Relaxed structures: MgS0.625Se0.125Te0.25/InP on InP(110)

Each layer is strained to the substrate's lattice, and an alloy is one quasirandom cell.

Bulk MgS0.625Se0.125Te0.25, strained in its (110) plane (16 Mg, 10 S, 2 Se and 4 Te atoms), relaxed in r2SCAN+rVV10:
32
Lattice="8.3226 0 0 0 11.77 0 0 0 8.3115" pbc="T T T"
Mg 0.064 0.143 1.068
S 2.052 4.345 1.118
S 6.279 4.314 1.12
S 2.027 10.375 1.13
Se 6.286 10.396 1.145
Mg 4.16 5.633 1.153
Mg 0.007 5.697 1.223
Mg 4.088 11.737 1.216
Mg 6.305 8.606 3.002
S 0.047 1.55 3.104
S 4.124 1.553 3.085
Mg 6.252 2.84 3.122
Mg 2.08 2.924 3.108
S 0.032 7.267 3.095
Se 4.096 7.287 3.107
Mg 1.966 8.827 3.114
Mg 3.99 0.035 4.985
Mg 0 5.746 5.012
S 2.042 4.35 5.114
S 6.287 4.324 5.114
Mg 4.165 5.64 5.08
S 2.019 10.369 5.106
Te 6.304 10.375 5.099
Mg 0.175 0.249 5.195
Te 4.132 1.536 7.275
S 0.048 1.566 7.305
Mg 6.414 3.068 7.271
Mg 1.926 3.153 7.278
Te 0.067 7.272 7.293
Te 4.106 7.28 7.28
Mg 2.082 9.159 7.274
Mg 6.249 8.934 7.394

A superlattice of the two layers (32 In, 32 Mg, 32 P, 20 S, 4 Se and 8 Te atoms), relaxed in r2SCAN:
128
Lattice="8.3226 0 0 0 11.77 0 0 0 33.2682" pbc="T T T"
Mg 4.158 5.722 1.002
Mg 0.008 5.761 1.044
S 2.072 4.374 1.056
S 6.253 4.358 1.116
Se 6.247 10.285 1.076
Mg 0.075 11.744 1.144
Mg 4.084 11.724 1.091
S 2.071 10.259 1.152
S 4.122 1.516 2.998
Mg 2.078 2.893 3.03
S 0.047 7.22 3.023
Mg 6.305 8.535 2.963
S 0.047 1.508 3.09
Mg 6.252 2.811 3.073
Se 4.103 7.228 3.069
Mg 1.997 8.76 3.134
Mg 3.988 0.017 4.915
Mg 0.002 5.685 4.923
Mg 4.164 5.576 5.022
Te 6.296 10.342 5.024
S 2.04 4.293 5.053
S 6.287 4.278 5.063
S 2.026 10.341 5.077
Mg 0.171 0.203 5.166
Te 4.137 1.497 7.217
Mg 6.414 3.034 7.214
Mg 1.922 3.094 7.218
Te 0.057 7.226 7.202
Te 4.108 7.227 7.216
Mg 2.083 9.091 7.211
S 0.039 1.523 7.261
Mg 6.243 8.89 7.318
Mg 0.076 0.083 9.31
S 2.044 4.305 9.358
S 6.285 4.288 9.36
Mg 4.156 5.581 9.395
S 2.038 10.325 9.356
Se 6.29 10.342 9.389
Mg 0.013 5.677 9.459
Mg 4.093 11.684 9.462
S 0.041 1.495 11.338
S 4.127 1.511 11.325
Mg 6.259 2.796 11.335
Mg 2.07 2.866 11.33
S 0.043 7.232 11.341
Mg 6.309 8.564 11.255
Mg 1.99 8.777 11.32
Se 4.107 7.227 11.36
Mg 0 5.676 13.231
Mg 3.994 11.763 13.224
S 2.036 4.283 13.343
S 6.288 4.274 13.316
Mg 4.163 5.559 13.317
S 2.025 10.336 13.276
Mg 0.162 0.177 13.416
Te 6.29 10.32 13.359
Mg 2.082 9.123 15.425
S 0.03 1.509 15.52
Te 4.14 1.532 15.499
Mg 1.901 3.112 15.531
Mg 6.428 3.061 15.487
Te 0.043 7.273 15.482
Te 4.118 7.271 15.473
Mg 6.239 8.952 15.709
P 6.264 4.384 17.644
P 2.064 10.353 17.615
In 0.014 0.064 17.748
P 2.057 4.384 17.694
P 6.258 10.387 17.721
In 0.002 5.821 17.916
In 4.156 5.78 17.861
In 4.147 11.757 17.871
In 2.073 8.906 19.727
P -0.001 1.542 19.806
In 2.078 3 19.807
In 6.243 3.008 19.776
P 4.163 7.43 19.793
P 8.318 7.44 19.846
In 6.246 8.916 19.792
P 4.161 1.544 19.86
In 0.001 0.042 21.876
In 4.158 0.051 21.918
P 2.083 4.482 21.886
P 6.238 4.479 21.873
In 0 5.949 21.915
In 4.16 5.964 21.888
P 2.083 10.34 21.857
P 6.238 10.351 21.899
P 0.001 1.528 23.955
P 4.159 1.533 23.986
In 2.08 3.005 23.963
In 6.242 3.004 23.959
P 0.001 7.415 23.992
P 4.16 7.416 23.977
In 2.08 8.889 23.961
In 6.242 8.883 23.975
In 0.001 0.064 26.049
P 6.243 10.363 26.045
In 4.16 0.059 26.063
P 2.079 4.465 26.053
P 6.243 4.463 26.056
In 0 5.938 26.065
In 4.16 5.936 26.052
P 2.079 10.356 26.054
P 0 1.518 28.146
P 4.161 1.523 28.147
In 2.079 2.992 28.13
In 6.243 2.997 28.146
P 4.162 7.413 28.127
P 8.322 7.412 28.141
In 2.079 8.888 28.144
In 6.243 8.887 28.114
In 4.16 0.07 30.243
P 2.08 4.476 30.205
P 6.241 4.472 30.236
In 0.002 5.954 30.232
In 4.158 5.957 30.219
P 2.081 10.353 30.247
P 6.241 10.362 30.191
In 0.001 0.066 30.25
In 2.076 2.901 32.191
In 6.246 2.893 32.234
In 2.079 8.78 32.25
In 6.242 8.766 32.152
P 4.161 7.338 32.346
P 0.008 1.462 32.379
P 4.153 1.471 32.36
P 8.321 7.339 32.358
